Relaxed point defects in RbK2VO4 (Pnma)

Each is one defect in a periodic cell, named by the atoms that it adds and removes. Nearby atoms may have rearranged, and its site needn't be the most stable one. Unless it was free, the lattice is the bulk crystal's, which may come from another functional.

One interstitial H atom (HK16O32Rb8V8, charge +1), loosely relaxed in r2SCAN:
65
Lattice="-7.979 0 -8.1928 -7.979 0 8.1928 -7.979 8.7586 0" pbc="T T T"
V -13.863 6.493 -8.101
K -11.616 4.679 -6.355
O -13.734 6.51 -6.414
K -15.665 8.442 -5.887
O -7.809 2.195 -4.665
O -5.387 0.771 -4.648
Rb -10.624 2.151 -4.579
O -13.358 3.602 -4.507
V -6.188 2.183 -4.074
V -17.745 6.557 -4.129
O -10.599 5.169 -3.681
Rb -13.322 6.594 -3.606
O -18.543 7.986 -3.596
O -16.131 6.538 -3.525
K -8.344 4.035 -2.552
K -8.288 0.319 -2.307
O -14.163 2.132 -2.266
O -6.233 2.158 -2.348
K -16.257 4.014 -2.251
K -12.232 0.311 -1.788
K -4.307 0.324 -1.813
O -10.219 2.224 -1.791
K -12.291 4.068 -1.808
O -20.281 6.411 -0.574
O -12.179 6.58 -0.569
Rb -17.334 6.537 -0.496
Rb -9.452 6.662 -0.508
O -14.608 7.981 -0.49
O -6.829 4.997 -0.388
O -14.579 5.123 -0.429
O -22.571 7.934 -0.402
V -9.995 2.309 -0.094
H -7.704 4.501 -0.1
V -2.159 2.182 -0.044
V -13.789 6.573 0.051
O -8.967 3.711 0.243
O -1.345 0.749 0.45
O -9.291 0.839 0.417
Rb -6.506 2.016 0.492
Rb -14.515 2.234 0.515
O -17.31 3.617 0.451
O -3.761 2.18 0.595
O -11.552 2.427 0.627
O -13.714 6.609 1.776
K -11.628 8.422 1.812
K -19.598 8.501 1.773
K -11.677 4.782 1.866
K -15.648 4.74 2.265
O -17.729 6.617 2.279
O -9.698 6.559 2.335
K -15.648 8.432 2.322
K -7.667 4.648 2.52
O -7.787 2.148 3.631
O -13.382 3.634 3.629
O -5.348 0.738 3.655
Rb -10.613 2.205 3.658
V -17.777 6.605 4.007
V -6.156 2.155 4.199
Rb -13.329 6.586 4.53
O -18.581 8.031 4.532
O -10.574 5.124 4.567
O -16.157 6.599 4.61
K -8.308 0.341 5.894
K -12.281 3.985 6.331
O -10.239 2.177 6.425

One interstitial H atom (HK16O32Rb8V8, charge -1), loosely relaxed in r2SCAN:
65
Lattice="-7.979 0 -8.1928 -7.979 0 8.1928 -7.979 8.7586 0" pbc="T T T"
K -11.708 4.796 -6.391
O -13.761 6.717 -6.407
K -15.918 8.716 -6.129
O -5.405 0.785 -4.573
Rb -10.621 2.258 -4.596
O -13.414 3.685 -4.581
O -7.822 2.202 -4.328
V -17.766 6.613 -4.16
V -6.141 2.224 -3.98
O -10.576 5.155 -3.67
O -18.56 8.066 -3.683
Rb -13.4 6.71 -3.648
O -16.18 6.584 -3.489
K -8.233 0.391 -2.316
O -14.242 2.256 -2.335
O -6.011 2.258 -2.256
K -8.228 4.067 -2.299
K -16.361 4.115 -2.194
K -12.301 0.395 -1.937
K -12.287 4.089 -1.907
O -10.247 2.225 -1.757
K -4.201 0.273 -1.697
O -6.519 5.26 -0.492
O -12.192 6.404 -0.518
Rb -9.376 6.44 -0.532
Rb -17.354 6.842 -0.526
O -20.176 6.867 -0.531
O -14.517 7.973 -0.481
O -14.656 5.1 -0.414
O -22.669 8.129 -0.437
H -18.032 4.367 -0.069
V -2.184 1.961 0.048
V -10.057 2.239 -0.039
O -2.033 0.236 0.056
V -13.804 6.507 0.077
V -21.786 6.739 0.062
O -9.198 0.831 0.428
Rb -14.266 2.244 0.43
O -9.222 3.672 0.403
Rb -6.522 2.24 0.495
O -11.604 2.235 0.71
O -3.756 2.235 0.738
O -16.865 2.383 1.116
K -11.61 4.737 1.824
O -13.763 6.527 1.804
K -19.6 8.497 1.841
K -11.778 8.387 1.887
K -15.818 4.584 2.147
K -7.636 4.794 2.292
O -17.681 6.622 2.303
O -9.679 6.595 2.312
K -15.614 8.446 2.31
O -7.855 2.252 3.534
O -13.414 3.644 3.542
O -5.45 0.815 3.628
Rb -10.653 2.251 3.769
V -17.76 6.599 4.025
V -6.241 2.256 4.136
O -10.651 5.202 4.509
O -18.591 8.019 4.525
Rb -13.375 6.427 4.597
O -16.157 6.613 4.658
K -8.355 0.349 5.902
O -10.124 2.243 6.511
K -12.096 4.134 6.594

One interstitial H atom (HK16O32Rb8V8, atomic moments summing to 0.9 μB), loosely relaxed in r2SCAN:
65
Lattice="-7.979 0 -8.1928 -7.979 0 8.1928 -7.979 8.7586 0" pbc="T T T"
K -11.665 4.724 -6.407
O -13.735 6.474 -6.366
K -15.612 8.398 -5.925
O -7.797 2.179 -4.664
O -5.353 0.791 -4.631
Rb -10.621 2.186 -4.587
O -13.326 3.582 -4.511
V -6.178 2.189 -4.066
V -17.751 6.563 -4.13
O -10.59 5.152 -3.678
Rb -13.319 6.58 -3.655
O -18.555 7.992 -3.609
O -16.142 6.55 -3.509
K -8.33 4.034 -2.504
K -8.293 0.319 -2.3
O -6.229 2.149 -2.34
O -14.186 2.164 -2.276
K -16.275 4.028 -2.247
K -12.262 0.294 -1.755
K -4.306 0.315 -1.822
O -10.212 2.216 -1.789
K -12.287 4.067 -1.809
O -12.153 6.577 -0.554
O -20.13 6.499 -0.511
Rb -17.347 6.555 -0.489
Rb -9.38 6.665 -0.493
O -22.608 7.996 -0.526
O -14.578 7.991 -0.473
O -6.81 4.967 -0.438
O -14.559 5.127 -0.438
V -10.058 2.277 -0.075
H -7.656 4.557 -0.069
V -2.182 2.184 -0.049
V -21.805 6.57 0.056
V -13.767 6.571 0.056
O -9.117 3.698 0.333
O -9.303 0.828 0.441
O -17.315 3.607 0.447
O -1.387 0.751 0.464
Rb -6.542 2.075 0.491
Rb -14.547 2.156 0.49
O -3.787 2.188 0.585
O -11.644 2.346 0.596
K -19.648 8.415 1.74
O -13.697 6.591 1.783
K -11.628 8.426 1.825
K -11.641 4.752 1.852
K -15.632 4.717 2.251
O -17.698 6.594 2.283
O -9.7 6.57 2.337
K -15.64 8.426 2.313
K -7.624 4.694 2.484
Rb -10.614 2.169 3.64
O -7.782 2.167 3.601
O -13.384 3.65 3.646
O -5.363 0.726 3.664
V -17.767 6.587 4.007
V -6.158 2.157 4.192
O -18.569 8.016 4.529
O -10.579 5.126 4.556
O -16.15 6.581 4.607
Rb -13.331 6.593 4.591
K -8.298 0.336 5.884
O -10.253 2.18 6.419
K -12.313 4.055 6.395
